Relaxed crystal structures

UIrGe (P-62m), relaxed in r2SCAN:
{"group": "P-62m", "cell": {"a": 7.079, "c": 3.959}, "sites": [["U", "3g", 0.5705, 0, 0.5], ["Ge", "3f", 0.2435, 0, 0], ["Ir", "2c", "1/3", "2/3", 0], ["Ir", "1b", 0, 0, 0.5]]}

URuGe (P-62m), relaxed in r2SCAN:
{"group": "P-62m", "cell": {"a": 6.993, "c": 3.914}, "sites": [["U", "3g", 0.5782, 0, 0.5], ["Ge", "3f", 0.2462, 0, 0], ["Ru", "2c", "1/3", "2/3", 0], ["Ru", "1b", 0, 0, 0.5]]}

UIrGe (P-62m), relaxed in r2SCAN:
{"group": "P-62m", "cell": {"a": 6.687, "c": 4.332}, "sites": [["U", "3g", 0.5493, 0, 0.5], ["Ir", "3f", 0.2403, 0, 0], ["Ge", "2c", "1/3", "2/3", 0], ["Ge", "1b", 0, 0, 0.5]]}

TaIrGe (P63mc), no spin, relaxed in r2SCAN:
{"group": "P6_3mc", "cell": {"a": 4.249, "c": 6.285}, "sites": [["Ta", "2a", 0, 0, 0], ["Ir", "2b", "1/3", "2/3", 0.6489], ["Ge", "2b", "1/3", "2/3", 0.2513]]}

URhGe (P-62m), relaxed in r2SCAN:
{"group": "P-62m", "cell": {"a": 7.053, "c": 3.946}, "sites": [["U", "3g", 0.5699, 0, 0.5], ["Ge", "3f", 0.2426, 0, 0], ["Rh", "2c", "1/3", "2/3", 0], ["Rh", "1b", 0, 0, 0.5]]}
